Relaxed crystal structures

Rb2NaCrCl6 (Fm-3m), relaxed in r2SCAN+U+rVV10:
{"group": "Fm-3m", "cell": {"a": 10.052}, "sites": [["Rb", "8c", 0.25, 0.25, 0.25], ["Na", "4a", 0, 0, 0], ["Cr", "4b", 0.5, 0.5, 0.5], ["Cl", "24e", 0.266, 0, 0]]}

RbCrCl3 (C2/m), relaxed in r2SCAN+U+rVV10:
{"group": "C2/m", "cell": {"a": 12.06, "b": 6.935, "c": 6.197, "beta": 93.13}, "sites": [["Rb", "4i", 0.3344, 0, 0.2608], ["Cr", "2a", 0, 0, 0], ["Cr", "2c", 0, 0, 0.5], ["Cl", "4i", 0.8322, 0, 0.1839], ["Cl", "8j", 0.0813, 0.2432, 0.2814]]}

RbCrCl3 (Pm-3m), relaxed in r2SCAN+U+rVV10:
{"group": "Pm-3m", "cell": {"a": 4.95}, "sites": [["Rb", "1a", 0, 0, 0], ["Cr", "1b", 0.5, 0.5, 0.5], ["Cl", "3c", 0, 0.5, 0.5]]}

RbCrCl3 (Cmcm), relaxed in r2SCAN+U+rVV10:
{"group": "Cmcm", "cell": {"a": 6.811, "b": 12.547, "c": 6.019}, "sites": [["Rb", "4c", 0, 0.6806, 0.25], ["Cr", "4a", 0, 0, 0], ["Cl", "4c", 0, 0.1804, 0.25], ["Cl", "8g", 0.2446, 0.9306, 0.25]]}

NaCrCl3 (C2221), relaxed in r2SCAN+U+rVV10:
{"group": "C222_1", "cell": {"a": 6.799, "b": 11.205, "c": 6.153}, "sites": [["Na", "4b", 0, 0.3409, 0.25], ["Cr", "4b", 0, -0.0003, 0.25], ["Cl", "4a", 0.3188, 0, 0], ["Cl", "8c", 0.8658, 0.1483, -0.0009]]}

CrCl2 (Immm), relaxed in r2SCAN+U+rVV10:
{"group": "Immm", "cell": {"a": 6.729, "b": 13.613, "c": 3.397}, "sites": [["Cr", "4h", 0, 0.1442, 0.5], ["Cl", "8n", 0.2426, 0.1342, 0]]}

CrCl2 (I4/mcm), relaxed in r2SCAN+U+rVV10:
{"group": "I4/mcm", "cell": {"a": 6.38, "c": 6.937}, "sites": [["Cr", "4c", 0, 0, 0], ["Cl", "8h", 0.178, 0.678, 0]]}

RbCrCl3 (Cmcm), relaxed in r2SCANh:
{"group": "Cmcm", "cell": {"a": 6.891, "b": 12.765, "c": 6.077}, "sites": [["Rb", "4c", 0, 0.6832, 0.25], ["Cr", "4a", 0, 0, 0], ["Cl", "4c", 0, 0.1785, 0.25], ["Cl", "8g", 0.2408, 0.9332, 0.25]]}

RbCr2Cl6 (Cm), relaxed in r2SCAN+U+rVV10:
{"group": "Cm", "cell": {"a": 12.159, "b": 6.837, "c": 6.057, "beta": 95.58}, "sites": [["Rb", "2a", 0.334, 0, 0.25], ["Cr", "2a", 0.0112, 0, -0.0167], ["Cr", "2a", 0.0148, 0, 0.4877], ["Cl", "2a", 0.8485, 0, 0.2532], ["Cl", "2a", 0.1815, 0, 0.7167], ["Cl", "4b", 0.0834, 0.238, 0.2512], ["Cl", "4b", 0.9444, 0.2395, 0.7166]]}
